Relaxed point defects in BN2AlSi34C34 (P3m1)

Each is one defect in a periodic cell, named by the atoms that it adds and removes. Nearby atoms may have rearranged, and its site needn't be the most stable one. Unless it was free, the lattice is the bulk crystal's, which may come from another functional.

Sc in place of one Si atom (AlBC34N2ScSi33, charge -1), loosely relaxed in r2SCAN:
72
Lattice="-4.5946 -7.9582 0 -9.1893 0 0 0 0 -10.0758" pbc="T T T"
Si -6.101 -5.338 -10.045
Si -3.02 -0.007 -10.043
C -7.658 -7.955 -8.163
C -10.749 -7.949 -8.203
C -9.195 -5.3 -8.187
C -6.126 -5.305 -8.162
C -3.076 -5.322 -8.194
C -7.677 -2.631 -8.201
C -4.6 -2.649 -8.194
C -1.523 -2.627 -8.194
N -9.184 -0.001 -7.991
Si -10.724 -6.186 -7.555
Si -9.19 -3.528 -7.554
Si -6.131 -3.522 -7.553
Si -3.063 -3.53 -7.554
Si -4.607 -0.881 -7.555
Si -7.662 -6.182 -7.539
Si -4.597 -6.2 -7.515
Si -7.668 -0.874 -7.534
Si -1.52 -0.867 -7.516
C -10.718 -6.184 -5.662
C -7.656 -6.181 -5.653
C -4.592 -6.112 -5.662
C -9.186 -3.528 -5.661
C -6.127 -3.519 -5.684
C -3.053 -3.533 -5.656
C -7.569 -0.928 -5.697
C -4.604 -0.881 -5.684
C -1.589 -0.906 -5.661
Al -9.152 -0.013 -5.065
Si -9.189 -5.3 -5.033
Si -6.119 -5.272 -5.045
Si -3.072 -5.299 -5.038
Si -7.644 -2.642 -5.047
Si -4.6 -2.646 -5.045
Si -1.536 -2.636 -5.039
Si -6.124 -0.01 -5.047
Si -3.089 -0.012 -5.048
C -6.127 -5.138 -3.207
C -4.588 -2.654 -3.153
N -8.977 -0.116 -3.159
C -3.215 -0.074 -3.208
C -10.732 -7.955 -3.149
C -9.193 -5.298 -3.145
C -3.075 -5.321 -3.14
C -7.661 -2.641 -3.149
C -1.519 -2.622 -3.139
Si -12.237 -7.104 -2.507
Si -9.208 -7.08 -2.52
Sc -6.089 -7.108 -2.502
Si -10.724 -4.416 -2.509
Si -7.654 -4.402 -2.524
Si -4.611 -4.403 -2.523
Si -9.15 -1.763 -2.506
Si -6.122 -1.771 -2.522
Si -3.088 -1.761 -2.522
C -12.368 -7.133 -0.611
C -9.19 -7.077 -0.617
C -10.731 -4.414 -0.616
C -7.657 -4.422 -0.619
C -4.602 -4.417 -0.624
C -6.129 -1.768 -0.628
C -3.074 -1.768 -0.623
C -9.194 -1.639 -0.607
C -6.002 -7.152 -0.374
B -4.606 -7.946 -0.255
Si -9.19 -5.304 -0.002
Si -3.091 -5.333 -0.008
Si -4.598 -2.652 -0.002
Si -7.674 -2.618 -0.009
Si -1.52 -2.607 -0.007
Si -6.165 0 -0.009

Sc in place of one Si atom (AlBC34N2ScSi33, charge +1), loosely relaxed in r2SCAN:
72
Lattice="-4.5946 -7.9582 0 -9.1893 0 0 0 0 -10.0758" pbc="T T T"
Si -9.195 -5.295 -10.071
Si -4.604 -2.646 -10.075
Si -6.104 -5.294 -10.039
Si -3.048 -0.008 -10.03
C -7.668 -7.952 -8.151
C -10.758 -7.947 -8.203
C -9.203 -5.298 -8.186
C -6.134 -5.306 -8.158
C -3.08 -5.318 -8.192
C -4.606 -2.65 -8.192
C -7.687 -2.628 -8.201
C -1.533 -2.631 -8.194
N -4.604 -7.955 -8.035
Si -10.734 -6.185 -7.555
Si -9.201 -3.527 -7.556
Si -6.146 -3.507 -7.556
Si -3.069 -3.533 -7.555
Si -4.628 -0.883 -7.562
Si -7.676 -6.173 -7.545
Si -4.599 -6.195 -7.529
Si -7.68 -0.873 -7.542
Si -1.528 -0.876 -7.531
C -10.722 -6.183 -5.662
C -7.662 -6.179 -5.657
C -4.596 -6.109 -5.674
C -9.193 -3.525 -5.663
C -6.141 -3.513 -5.686
C -3.057 -3.532 -5.657
C -7.592 -0.916 -5.7
C -4.625 -0.888 -5.683
C -1.594 -0.906 -5.675
Si -3.083 -0.008 -5.08
Al -13.763 -7.957 -5.046
Si -9.192 -5.296 -5.031
Si -6.112 -5.278 -5.047
Si -3.069 -5.299 -5.035
Si -7.652 -2.634 -5.043
Si -4.591 -2.65 -5.047
Si -1.534 -2.638 -5.037
Si -6.136 -0.003 -5.041
C -6.132 -5.151 -3.199
C -4.619 -2.66 -3.163
C -7.673 -2.632 -3.153
C -3.287 -0.119 -3.248
C -6.163 -0.004 -3.15
C -9.203 -5.296 -3.145
C -3.078 -5.323 -3.139
C -1.525 -2.624 -3.139
N -9.035 -0.089 -3.133
Si -12.268 -7.096 -2.488
Si -9.245 -7.064 -2.51
Si -10.733 -4.415 -2.504
Si -7.67 -4.397 -2.513
Si -4.598 -4.423 -2.503
Si -9.165 -1.757 -2.492
Si -6.137 -1.77 -2.51
Si -3.083 -1.798 -2.508
Sc -6.171 -7.143 -2.425
C -12.368 -7.13 -0.597
C -9.191 -7.071 -0.618
C -10.732 -4.413 -0.615
C -7.663 -4.416 -0.619
C -4.6 -4.413 -0.618
C -6.132 -1.766 -0.625
C -3.077 -1.762 -0.621
C -9.199 -1.634 -0.598
C -5.986 -7.138 -0.293
B -13.765 -7.956 -0.189
Si -3.088 -5.329 0.001
Si -7.677 -2.612 -0.005
Si -1.519 -2.609 -0.001
Si -6.167 -0.001 -0.006

Sc in place of one Si atom (AlBC34N2ScSi33, atomic moments summing to 0.7 μB), loosely relaxed in r2SCAN:
72
Lattice="-4.5946 -7.9582 0 -9.1893 0 0 0 0 -10.0758" pbc="T T T"
Si -6.094 -5.299 -10.042
Si -3.037 -0.008 -10.04
C -10.749 -7.942 -8.209
C -7.654 -7.947 -8.163
C -9.193 -5.292 -8.191
C -6.123 -5.3 -8.163
C -3.073 -5.315 -8.199
C -7.677 -2.623 -8.206
C -4.597 -2.643 -8.199
C -1.521 -2.621 -8.198
N -4.593 -7.948 -7.998
Si -10.722 -6.179 -7.56
Si -9.189 -3.522 -7.559
Si -6.131 -3.507 -7.557
Si -3.06 -3.525 -7.558
Si -4.612 -0.877 -7.563
Si -7.663 -6.171 -7.546
Si -4.591 -6.19 -7.52
Si -7.667 -0.867 -7.539
Si -1.517 -0.865 -7.522
C -10.715 -6.179 -5.667
C -7.654 -6.175 -5.66
C -4.589 -6.104 -5.669
C -9.184 -3.521 -5.666
C -6.13 -3.513 -5.687
C -3.05 -3.527 -5.661
C -7.575 -0.918 -5.7
C -4.608 -0.879 -5.689
C -1.586 -0.902 -5.669
Si -6.112 -5.273 -5.051
Si -7.646 -2.634 -5.053
Si -4.593 -2.644 -5.056
Al -9.158 -0.001 -5.062
Si -6.127 -0.002 -5.054
Si -3.083 -0.007 -5.079
Si -9.189 -5.293 -5.041
Si -3.067 -5.293 -5.044
Si -1.533 -2.634 -5.046
C -10.737 -7.953 -3.156
C -9.19 -5.291 -3.151
C -6.124 -5.151 -3.202
C -4.598 -2.653 -3.165
C -7.66 -2.633 -3.157
C -3.25 -0.094 -3.237
C -3.069 -5.315 -3.145
C -1.515 -2.618 -3.146
N -9.007 -0.093 -3.147
Si -12.245 -7.092 -2.508
Si -9.225 -7.062 -2.521
Sc -6.134 -7.127 -2.457
Si -10.721 -4.411 -2.513
Si -7.657 -4.394 -2.524
Si -4.598 -4.409 -2.521
Si -9.15 -1.757 -2.51
Si -6.124 -1.765 -2.524
Si -3.079 -1.781 -2.522
C -12.359 -7.127 -0.615
C -9.184 -7.067 -0.623
C -10.725 -4.408 -0.622
C -7.653 -4.414 -0.622
C -4.595 -4.409 -0.627
C -6.123 -1.762 -0.633
C -3.068 -1.759 -0.629
C -9.19 -1.629 -0.611
C -5.98 -7.143 -0.317
B -13.762 -7.956 -0.25
Si -10.755 -7.955 -0.013
Si -9.187 -5.293 -0.001
Si -3.083 -5.326 -0.008
Si -7.667 -2.608 -0.012
Si -4.594 -2.643 -0.005
Si -1.513 -2.604 -0.007
